Relaxed structures: I4/mmm Y2BiO2(001) on I4/mmm Li2CN2(213)

8 cells of Y2BiO2(001) on 3 of Li2CN2(213), with [2-10] along [3-3-1]; the film is strained by +4.1% and −1.5% in the plane and −0.7% along its normal. The learned potential PET-MAD placed the film on the substrate, for up to three pairs of terminations. DFT then relaxed up to 6 Å on each side of the interface, with the rest of the substrate held and the rest of the film rigid, and the same atoms of each slab alone.

The interface (16 Bi, 39 C, 78 Li, 78 N, 32 O and 32 Y atoms), relaxed in r2SCAN+rVV10:
275
Lattice="-3.7595 8.0232 0 -11.4331 -8.0232 0 0 0 44.8" pbc="T T F"
N -9.415 -4.877 6.829
N -8.11 3.147 6.829
N -3.046 3.147 6.829
Li -13.074 -3.55 6.975
Li -8.01 -3.55 6.975
Li -6.705 4.473 6.975
C -10.501 -4.779 7.345
C -9.196 3.245 7.345
C -4.132 3.245 7.345
Li -11.829 2.143 7.723
Li -6.765 2.143 7.723
Li -1.701 2.143 7.723
N -11.617 -4.673 7.886
N -10.312 3.351 7.886
N -5.248 3.351 7.886
N -13.176 -1.965 8.175
N -8.112 -1.965 8.175
N -3.048 -1.965 8.175
Li -11.799 -0.68 8.537
Li -6.734 -0.68 8.537
Li -1.67 -0.679 8.537
C -14.243 -1.802 8.737
C -9.179 -1.802 8.737
C -4.115 -1.802 8.737
Li -11.714 -3.078 9.081
Li -6.649 -3.078 9.081
Li -5.345 4.945 9.081
N -10.255 -1.638 9.315
N -5.191 -1.638 9.315
N -3.886 6.385 9.315
N -11.85 1.079 9.458
N -6.786 1.079 9.458
N -1.722 1.079 9.458
Li -11.655 -5.514 9.733
Li -10.35 2.509 9.733
Li -5.286 2.509 9.733
C -12.894 1.257 10.083
C -7.829 1.257 10.083
C -2.765 1.257 10.083
Li -10.355 0.033 10.474
Li -5.291 0.032 10.474
Li -0.226 0.032 10.474
N -10.174 -6.589 10.702
N -8.869 1.434 10.702
N -3.805 1.434 10.702
N -11.831 -3.879 10.974
N -6.767 -3.879 10.974
N -5.462 4.144 10.974
Li -10.371 -2.446 11.185
Li -5.306 -2.446 11.185
Li -4.002 5.577 11.185
C -12.89 -3.687 11.557
C -7.826 -3.687 11.557
C -6.521 4.336 11.557
Li -10.35 -4.912 11.892
Li -9.046 3.111 11.892
Li -3.981 3.111 11.892
N -8.888 -3.496 12.138
N -7.584 4.527 12.138
N -2.519 4.527 12.138
N -10.528 -0.759 12.357
N -5.464 -0.759 12.357
N -4.159 7.265 12.357
Li -14.12 0.649 12.602
Li -9.056 0.649 12.602
Li -3.991 0.649 12.602
C -11.588 -0.586 12.957
C -6.524 -0.586 12.957
C -1.459 -0.586 12.957
Li -14.12 -1.821 13.312
Li -9.056 -1.821 13.312
Li -3.991 -1.821 13.312
N -12.648 -0.414 13.557
N -7.584 -0.414 13.557
N -2.519 -0.414 13.557
N -10.528 -5.7 13.776
N -9.223 2.323 13.776
N -4.159 2.323 13.776
Li -9.056 -4.292 14.021
Li -7.751 3.731 14.021
Li -2.687 3.731 14.021
C -11.588 -5.527 14.376
C -10.283 2.496 14.376
C -5.219 2.496 14.376
Li -12.815 1.26 14.731
Li -7.751 1.26 14.731
Li -2.687 1.26 14.731
N -12.648 -5.355 14.976
N -11.343 2.668 14.976
N -6.279 2.668 14.976
N -9.223 -2.618 15.195
N -4.159 -2.618 15.195
N -2.854 5.405 15.195
Li -12.815 -1.21 15.441
Li -7.751 -1.21 15.441
Li -2.687 -1.21 15.441
C -10.283 -2.445 15.795
C -5.219 -2.446 15.795
C -3.914 5.578 15.795
Li -12.815 -3.681 16.15
Li -7.751 -3.681 16.15
Li -6.446 4.342 16.15
N -11.343 -2.273 16.395
N -6.279 -2.273 16.395
N -4.974 5.75 16.395
N -12.983 0.464 16.614
N -7.918 0.464 16.614
N -2.854 0.464 16.614
Li -11.511 1.872 16.86
Li -6.446 1.872 16.86
Li -1.382 1.872 16.86
C -14.043 0.636 17.214
C -8.978 0.636 17.214
C -3.914 0.637 17.214
Li -11.511 -0.599 17.569
Li -6.446 -0.599 17.569
Li -1.382 -0.599 17.569
N -11.343 -7.214 17.815
N -10.038 0.809 17.815
N -4.974 0.809 17.815
N -12.983 -4.477 18.033
N -7.918 -4.477 18.033
N -6.614 3.546 18.033
Li -11.511 -3.069 18.279
Li -6.446 -3.069 18.279
Li -5.141 4.954 18.279
C -8.978 -4.305 18.634
C -7.674 3.719 18.634
C -2.609 3.718 18.634
Li -11.511 -5.54 18.988
Li -10.206 2.483 18.988
Li -5.141 2.483 18.988
N -10.038 -4.132 19.234
N -8.734 3.891 19.234
N -3.67 3.891 19.234
N -11.669 -1.401 19.445
N -6.544 -1.397 19.439
N -5.4 6.638 19.462
Li -10.206 -0.007 19.675
Li -5.087 0.008 19.726
Li -0.132 0.03 19.68
C -12.765 -1.218 19.964
C -7.629 -1.237 19.988
C -2.655 -1.226 20.134
Li -3.892 5.556 20.343
Li -10.191 -2.485 20.382
Li -5.164 -2.493 20.462
N -8.709 -1.084 20.548
N -13.86 -1.034 20.485
N -3.678 -1.062 20.802
N -11.625 -6.335 20.885
N -10.335 1.646 20.869
N -5.25 1.666 20.923
Li -10.033 -5.014 21.131
Li -8.899 3.062 21.147
Li -3.75 3.061 21.119
C -11.374 1.75 21.519
C -6.328 1.837 21.487
C -1.237 1.835 21.508
Li -8.842 0.561 21.748
Li -13.924 0.558 21.797
Li -3.779 0.647 21.953
N -7.406 2.001 22.055
N -2.287 1.975 22.136
Li -13.947 -1.953 22.246
N -12.412 1.857 22.164
N -3.98 4.721 22.206
N -10.029 -3.38 22.276
Li -8.672 -2.037 22.341
N -5.4 -3.312 22.373
C -11.224 -3.172 22.509
Li -3.896 -1.961 22.582
N -12.402 -2.965 22.712
C -5.065 4.877 22.751
C -6.27 -3.309 23.241
Li -2.388 3.794 23.228
Li -7.538 3.631 23.328
N -6.148 5.05 23.304
Li -8.861 -4.509 23.551
N -14.085 -0.455 23.623
N -8.877 -0.44 23.559
Li -7.57 1.132 23.874
C -10.004 -0.47 24.047
Li -12.509 0.916 23.966
Li -2.136 1.319 24.004
N -7.162 -3.288 24.095
Li -12.557 -1.766 24.238
N -3.697 -0.164 24.198
Li -2.167 -1.393 24.327
C -3.673 7.771 24.262
Li -7.447 -1.434 24.431
C -4.913 -0.136 24.404
N -11.114 -0.472 24.564
N -6.11 -0.075 24.622
N -0.906 -0.051 24.974
Y -6.912 -3.931 26.613
Y -10.679 -3.901 26.83
Y -10.707 0.272 26.816
Y -2.975 0.279 26.785
Y -6.883 4.095 26.812
Y -14.491 0.3 26.898
Y -6.853 0.338 26.876
Y -2.995 4.179 26.891
O -6.887 -1.813 27.45
O -3.065 -1.808 27.496
O -10.666 -1.812 27.616
O -3.033 6.241 27.666
O -8.758 -3.808 27.781
O -8.779 0.222 27.829
O -4.909 0.237 27.782
O -10.655 2.238 27.785
O -3.025 2.212 27.805
O -8.784 4.212 27.764
O -4.951 4.194 27.792
O -10.717 -5.792 27.878
O -12.561 -3.805 27.91
O -12.562 0.218 27.888
O -6.842 2.242 27.905
O -1.181 0.221 27.951
Y -8.753 -1.815 28.843
Y -4.991 -1.813 28.802
Y -12.546 -1.788 28.944
Y -4.952 6.194 28.911
Y -8.768 -5.776 29.002
Y -8.799 2.237 29.006
Y -4.914 2.224 29.029
Y -1.161 2.23 29.089
Bi -10.679 -3.795 31.05
Bi -6.881 -3.795 31.05
Bi -14.457 0.216 31.05
Bi -10.659 0.216 31.05
Bi -6.861 0.216 31.05
Bi -3.063 0.216 31.05
Bi -6.842 4.228 31.05
Bi -3.044 4.228 31.05
Y -8.801 -5.799 33.231
Y -12.579 -1.788 33.231
Y -8.781 -1.788 33.231
Y -4.983 -1.788 33.231
Y -8.762 2.224 33.231
Y -4.964 2.224 33.231
Y -1.166 2.224 33.231
Y -4.944 6.235 33.231
O -12.588 -3.795 34.264
O -8.79 -3.795 34.264
O -12.569 0.217 34.264
O -8.771 0.217 34.264
O -4.973 0.217 34.264
O -1.175 0.217 34.264
O -8.751 4.229 34.264
O -4.953 4.229 34.264
O -10.698 -5.801 34.358
O -10.679 -1.789 34.358
O -6.881 -1.789 34.358
O -3.083 -1.789 34.358
O -10.659 2.223 34.358
O -6.861 2.223 34.358
O -3.063 2.223 34.358
O -3.044 6.234 34.358
Y -10.692 -3.795 35.398
Y -6.893 -3.795 35.398
Y -14.47 0.216 35.398
Y -10.672 0.216 35.398
Y -6.874 0.216 35.398
Y -3.076 0.216 35.398
Y -6.855 4.228 35.398
Y -3.057 4.228 35.398
Bi -8.802 -5.801 37.861
Bi -12.581 -1.789 37.861
Bi -8.782 -1.789 37.861
Bi -4.984 -1.789 37.861
Bi -8.763 2.223 37.861
Bi -4.965 2.223 37.861
Bi -1.167 2.223 37.861
Bi -4.946 6.234 37.861

The strained slab of I4/mmm Y2BiO2(001) alone (16 Bi, 32 O and 32 Y atoms), relaxed in r2SCAN+rVV10:
80
Lattice="-3.7595 8.0232 0 -11.4331 -8.0232 0 0 0 25.6" pbc="T T F"
Y -10.568 -4.243 7.307
Y -6.769 -4.243 7.307
Y -14.347 -0.232 7.307
Y -10.548 -0.231 7.308
Y -6.751 -0.231 7.308
Y -2.952 -0.231 7.307
Y -6.732 3.78 7.308
Y -2.933 3.78 7.308
O -10.577 -6.249 8.175
O -10.558 -2.238 8.175
O -6.76 -2.238 8.175
O -10.539 1.774 8.175
O -6.741 1.774 8.176
O -2.942 1.774 8.176
O -6.721 5.786 8.175
O -2.923 5.786 8.175
O -12.467 -4.243 8.293
O -8.669 -4.243 8.292
O -12.448 -0.231 8.292
O -8.649 -0.232 8.294
O -4.851 -0.231 8.292
O -1.053 -0.232 8.293
O -8.631 3.781 8.293
O -4.832 3.78 8.292
Y -12.457 -2.237 9.451
Y -8.659 -2.238 9.451
Y -4.861 -2.237 9.451
Y -12.438 1.774 9.451
Y -8.64 1.775 9.452
Y -4.842 1.775 9.451
Y -1.043 1.774 9.451
Y -4.823 5.786 9.451
Bi -10.566 -4.243 11.49
Bi -6.768 -4.243 11.49
Bi -14.345 -0.232 11.49
Bi -10.547 -0.232 11.49
Bi -6.749 -0.232 11.49
Bi -2.951 -0.232 11.49
Bi -6.73 3.78 11.49
Bi -2.932 3.78 11.49
Y -12.467 -2.236 13.671
Y -8.669 -2.236 13.671
Y -4.871 -2.236 13.671
Y -12.448 1.776 13.671
Y -8.65 1.776 13.671
Y -4.852 1.776 13.671
Y -1.053 1.776 13.671
Y -4.832 5.787 13.671
O -12.476 -4.243 14.704
O -8.678 -4.243 14.704
O -12.457 -0.231 14.704
O -8.659 -0.231 14.704
O -4.86 -0.231 14.704
O -1.062 -0.231 14.704
O -8.639 3.78 14.704
O -4.841 3.78 14.704
O -10.586 -6.249 14.798
O -10.567 -2.237 14.798
O -6.769 -2.237 14.798
O -10.547 1.774 14.798
O -6.749 1.774 14.798
O -2.951 1.774 14.798
O -6.73 5.786 14.798
O -2.932 5.786 14.798
Y -10.579 -4.244 15.839
Y -6.781 -4.244 15.839
Y -14.358 -0.232 15.839
Y -10.56 -0.232 15.839
Y -6.762 -0.232 15.839
Y -2.964 -0.232 15.839
Y -6.743 3.779 15.839
Y -2.944 3.779 15.839
Bi -12.468 -2.237 18.302
Bi -8.67 -2.237 18.302
Bi -4.872 -2.237 18.302
Bi -12.449 1.775 18.302
Bi -8.651 1.775 18.302
Bi -4.853 1.774 18.302
Bi -1.055 1.774 18.302
Bi -4.833 5.786 18.302

The interface (16 Bi, 39 C, 78 Li, 78 N, 32 O and 32 Y atoms), relaxed in r2SCAN+rVV10:
275
Lattice="-3.7595 8.0232 0 -11.4331 -8.0232 0 0 0 44.8" pbc="T T F"
N -9.415 -4.877 6.976
N -8.11 3.147 6.976
N -3.046 3.147 6.976
Li -13.074 -3.55 7.122
Li -8.01 -3.55 7.122
Li -6.705 4.473 7.122
C -10.501 -4.779 7.492
C -9.196 3.245 7.492
C -4.132 3.245 7.492
Li -11.829 2.143 7.87
Li -6.765 2.143 7.87
Li -1.701 2.143 7.87
N -11.617 -4.673 8.033
N -10.312 3.351 8.033
N -5.248 3.351 8.033
N -13.176 -1.965 8.322
N -8.112 -1.965 8.322
N -3.048 -1.965 8.322
Li -11.799 -0.68 8.684
Li -6.734 -0.68 8.684
Li -1.67 -0.679 8.684
C -14.243 -1.802 8.884
C -9.179 -1.802 8.884
C -4.115 -1.802 8.884
Li -11.714 -3.078 9.228
Li -6.649 -3.078 9.228
Li -5.345 4.945 9.228
N -10.255 -1.638 9.462
N -5.191 -1.638 9.462
N -3.886 6.385 9.462
N -11.85 1.079 9.605
N -6.786 1.079 9.605
N -1.722 1.079 9.605
Li -11.655 -5.514 9.88
Li -10.35 2.509 9.88
Li -5.286 2.509 9.88
C -12.894 1.257 10.23
C -7.829 1.257 10.23
C -2.765 1.257 10.23
Li -10.355 0.033 10.621
Li -5.291 0.032 10.621
Li -0.226 0.032 10.621
N -10.174 -6.589 10.849
N -8.869 1.434 10.849
N -3.805 1.434 10.849
N -11.831 -3.879 11.121
N -6.767 -3.879 11.121
N -5.462 4.144 11.121
Li -10.371 -2.446 11.332
Li -5.306 -2.446 11.332
Li -4.002 5.577 11.332
C -12.89 -3.687 11.704
C -7.826 -3.687 11.704
C -6.521 4.336 11.704
Li -10.35 -4.912 12.039
Li -9.046 3.111 12.039
Li -3.981 3.111 12.039
N -8.888 -3.496 12.285
N -7.584 4.527 12.285
N -2.519 4.527 12.285
N -10.528 -0.759 12.504
N -5.464 -0.759 12.504
N -4.159 7.265 12.504
Li -14.12 0.649 12.749
Li -9.056 0.649 12.749
Li -3.991 0.649 12.749
C -11.588 -0.586 13.104
C -6.524 -0.586 13.104
C -1.459 -0.586 13.104
Li -14.12 -1.821 13.459
Li -9.056 -1.821 13.459
Li -3.991 -1.821 13.459
N -12.648 -0.414 13.704
N -7.584 -0.414 13.704
N -2.519 -0.414 13.704
N -10.528 -5.7 13.923
N -9.223 2.323 13.923
N -4.159 2.323 13.923
Li -9.056 -4.292 14.168
Li -7.751 3.731 14.168
Li -2.687 3.731 14.168
C -11.588 -5.527 14.523
C -10.283 2.496 14.523
C -5.219 2.496 14.523
Li -12.815 1.26 14.878
Li -7.751 1.26 14.878
Li -2.687 1.26 14.878
N -12.648 -5.355 15.123
N -11.343 2.668 15.123
N -6.279 2.668 15.123
N -9.223 -2.618 15.342
N -4.159 -2.618 15.342
N -2.854 5.405 15.342
Li -12.815 -1.21 15.588
Li -7.751 -1.21 15.588
Li -2.687 -1.21 15.588
C -10.283 -2.445 15.942
C -5.219 -2.446 15.942
C -3.914 5.578 15.942
Li -12.815 -3.681 16.297
Li -7.751 -3.681 16.297
Li -6.446 4.342 16.297
N -11.343 -2.273 16.543
N -6.279 -2.273 16.543
N -4.974 5.75 16.543
N -12.983 0.464 16.761
N -7.918 0.464 16.761
N -2.854 0.464 16.761
Li -11.511 1.872 17.007
Li -6.446 1.872 17.007
Li -1.382 1.872 17.007
C -14.043 0.636 17.361
C -8.978 0.636 17.361
C -3.914 0.637 17.361
Li -11.511 -0.599 17.716
Li -6.446 -0.599 17.716
Li -1.382 -0.599 17.716
N -11.343 -7.214 17.962
N -10.038 0.809 17.962
N -4.974 0.809 17.962
N -12.983 -4.477 18.18
N -7.918 -4.477 18.18
N -6.614 3.546 18.18
Li -11.511 -3.069 18.426
Li -6.446 -3.069 18.426
Li -5.141 4.954 18.426
C -8.978 -4.305 18.781
C -7.674 3.719 18.781
C -2.609 3.718 18.781
Li -11.511 -5.54 19.135
Li -10.206 2.483 19.135
Li -5.141 2.483 19.135
N -10.038 -4.132 19.381
N -8.734 3.891 19.381
N -3.67 3.891 19.381
N -11.681 -1.392 19.594
N -6.6 -1.394 19.594
N -5.311 6.63 19.601
Li -10.226 0.033 19.846
Li -5.159 0.032 19.849
Li -0.092 0.029 19.851
C -12.744 -1.193 20.178
C -7.671 -1.193 20.162
C -2.611 -1.186 20.186
Li -10.185 -2.448 20.516
Li -5.113 -2.448 20.53
Li -3.817 5.574 20.54
N -8.739 -0.991 20.729
N -13.806 -0.993 20.759
N -3.672 -0.979 20.769
N -11.681 -6.314 21.044
N -10.375 1.711 21.037
N -5.327 1.712 21.045
Li -10.157 -4.931 21.265
Li -8.863 3.092 21.275
Li -3.812 3.102 21.277
C -11.409 1.869 21.678
C -6.358 1.869 21.692
C -1.29 1.871 21.668
Li -13.951 0.642 22.001
Li -8.906 0.626 21.989
Li -3.854 0.645 21.995
N -8.691 -5.999 22.316
N -7.396 2.025 22.335
N -2.341 2.031 22.292
N -10.27 -3.276 22.372
N -5.199 -3.267 22.399
N -3.909 4.752 22.422
Li -13.948 -1.821 22.618
Li -8.887 -1.842 22.574
Li -3.826 -1.819 22.62
C -11.372 -3.062 22.88
C -6.318 -3.088 22.884
C -5.017 4.963 22.919
Li -8.825 -4.239 23.344
Li -7.484 3.798 23.334
Li -2.395 3.805 23.325
N -12.461 -2.85 23.378
N -7.422 -2.905 23.36
N -6.113 5.177 23.405
N -9.034 -0.243 23.816
N -14.057 -0.204 23.862
N -3.96 -0.196 23.9
Li -2.412 1.041 24.024
Li -12.502 1.034 24.084
Li -7.53 1.022 24.088
C -15.146 -0.078 24.422
C -10.11 -0.142 24.419
C -5.064 -0.14 24.443
Li -7.569 -1.42 24.627
Li -12.555 -1.379 24.675
Li -2.42 -1.358 24.69
N -6.158 -0.079 24.988
N -11.164 -0.038 25.023
N -1.042 0.038 24.967
Bi -9.675 -5.567 26.597
Bi -5.773 2.291 26.613
Bi -1.414 2.388 26.557
Bi -8.943 2.18 26.682
Bi -5.714 -2.775 26.803
Bi -9.035 -2.578 26.899
Bi -13.54 -2.593 27.055
Bi -5.323 5.347 27.107
Y -7.452 -4.542 29.328
Y -11.236 -0.64 29.285
Y -7.434 -0.61 29.316
Y -3.621 -0.648 29.329
Y -11.259 -4.581 29.358
Y -7.398 3.444 29.405
Y -3.619 3.47 29.388
Y -3.602 7.359 29.372
O -11.227 1.403 30.238
O -11.255 -6.619 30.314
O -3.615 1.394 30.292
O -11.234 -2.566 30.364
O -7.44 -2.561 30.4
O -13.109 -0.582 30.416
O -9.344 -0.58 30.387
O -5.528 -0.59 30.393
O -1.746 -0.588 30.446
O -7.422 1.399 30.351
O -7.409 5.451 30.416
O -9.341 -4.58 30.468
O -9.331 3.437 30.486
O -5.505 3.423 30.538
O -1.71 3.434 30.506
O -3.603 5.448 30.488
Y -13.106 1.422 31.449
Y -13.115 -2.58 31.535
Y -9.341 -2.575 31.504
Y -5.552 -2.58 31.527
Y -9.344 1.414 31.452
Y -5.509 1.397 31.479
Y -1.725 1.417 31.477
Y -5.514 5.437 31.56
Bi -11.249 -4.591 33.665
Bi -7.45 -4.591 33.665
Bi -11.229 -0.579 33.665
Bi -7.431 -0.579 33.665
Bi -3.633 -0.579 33.665
Bi -7.412 3.432 33.665
Bi -3.614 3.432 33.665
Bi -3.594 7.444 33.665
Y -13.145 -2.585 35.694
Y -9.347 -2.585 35.694
Y -5.548 -2.585 35.694
Y -13.125 1.427 35.694
Y -9.327 1.427 35.694
Y -5.529 1.427 35.694
Y -1.731 1.427 35.694
Y -5.51 5.438 35.694
O -9.354 -4.587 36.864
O -13.133 -0.576 36.864
O -9.335 -0.576 36.864
O -5.537 -0.576 36.864
O -1.738 -0.576 36.864
O -9.316 3.436 36.864
O -5.517 3.436 36.864
O -1.719 3.436 36.864
O -11.261 -6.595 36.973
O -11.242 -2.584 36.973
O -7.444 -2.584 36.973
O -11.223 1.428 36.973
O -7.424 1.428 36.973
O -3.626 1.428 36.973
O -7.405 5.44 36.973
O -3.607 5.44 36.973
Y -11.253 -4.588 37.852
Y -7.454 -4.588 37.852
Y -11.233 -0.576 37.852
Y -7.435 -0.576 37.852
Y -3.637 -0.576 37.852
Y -7.416 3.435 37.852
Y -3.618 3.435 37.852
Y -3.598 7.447 37.852

The strained slab of I4/mmm Y2BiO2(001) alone (16 Bi, 32 O and 32 Y atoms), relaxed in r2SCAN+rVV10:
80
Lattice="-3.7595 8.0232 0 -11.4331 -8.0232 0 0 0 25.6" pbc="T T F"
Bi -12.797 -3.274 7.242
Bi -9.682 -3.279 7.22
Bi -5.209 -3.286 7.24
Bi -5.852 4.752 7.218
Bi -9.6 1.645 7.333
Bi -12.765 1.661 7.32
Bi -5.165 1.673 7.315
Bi -1.999 1.659 7.332
Y -11.21 -0.537 9.827
Y -7.415 -0.535 9.814
Y -3.614 -0.537 9.826
Y -3.577 7.489 9.814
Y -11.233 -4.577 9.912
Y -7.428 -4.606 9.877
Y -7.396 3.446 9.911
Y -3.591 3.418 9.877
O -7.423 -2.543 10.811
O -3.586 5.481 10.81
O -11.24 -6.61 10.874
O -11.22 -2.546 10.88
O -13.117 -0.563 10.903
O -9.305 -0.564 10.906
O -5.521 -0.563 10.901
O -1.708 -0.563 10.905
O -11.201 1.416 10.916
O -7.403 1.413 10.873
O -3.605 1.416 10.914
O -7.384 5.477 10.879
O -9.322 -4.582 11.016
O -9.301 3.441 11.024
O -5.485 3.442 11.016
O -1.705 3.441 11.024
Y -13.13 -2.553 11.993
Y -9.311 -2.556 11.993
Y -5.534 -2.553 11.992
Y -13.102 1.426 12.024
Y -9.3 1.424 12.026
Y -5.506 1.425 12.023
Y -1.704 1.424 12.025
Y -5.474 5.468 11.992
Bi -11.229 -4.576 14.172
Bi -7.431 -4.576 14.172
Bi -11.21 -0.565 14.172
Bi -7.412 -0.565 14.172
Bi -3.614 -0.565 14.172
Bi -7.393 3.447 14.172
Bi -3.594 3.447 14.172
Bi -3.575 7.458 14.172
Y -13.126 -2.57 16.201
Y -9.327 -2.57 16.201
Y -5.529 -2.57 16.201
Y -13.106 1.441 16.201
Y -9.308 1.441 16.201
Y -5.51 1.441 16.201
Y -1.712 1.441 16.201
Y -5.49 5.453 16.201
O -9.335 -4.572 17.37
O -13.114 -0.561 17.37
O -9.316 -0.561 17.37
O -5.517 -0.561 17.37
O -1.719 -0.561 17.37
O -9.296 3.451 17.37
O -5.498 3.451 17.37
O -1.7 3.451 17.37
O -11.242 -6.58 17.48
O -11.223 -2.569 17.48
O -7.424 -2.569 17.48
O -11.203 1.443 17.48
O -7.405 1.443 17.48
O -3.607 1.443 17.48
O -7.386 5.454 17.48
O -3.588 5.454 17.48
Y -11.233 -4.573 18.359
Y -7.435 -4.573 18.359
Y -11.214 -0.562 18.359
Y -7.416 -0.562 18.359
Y -3.618 -0.562 18.359
Y -7.396 3.45 18.359
Y -3.598 3.45 18.359
Y -3.579 7.462 18.359
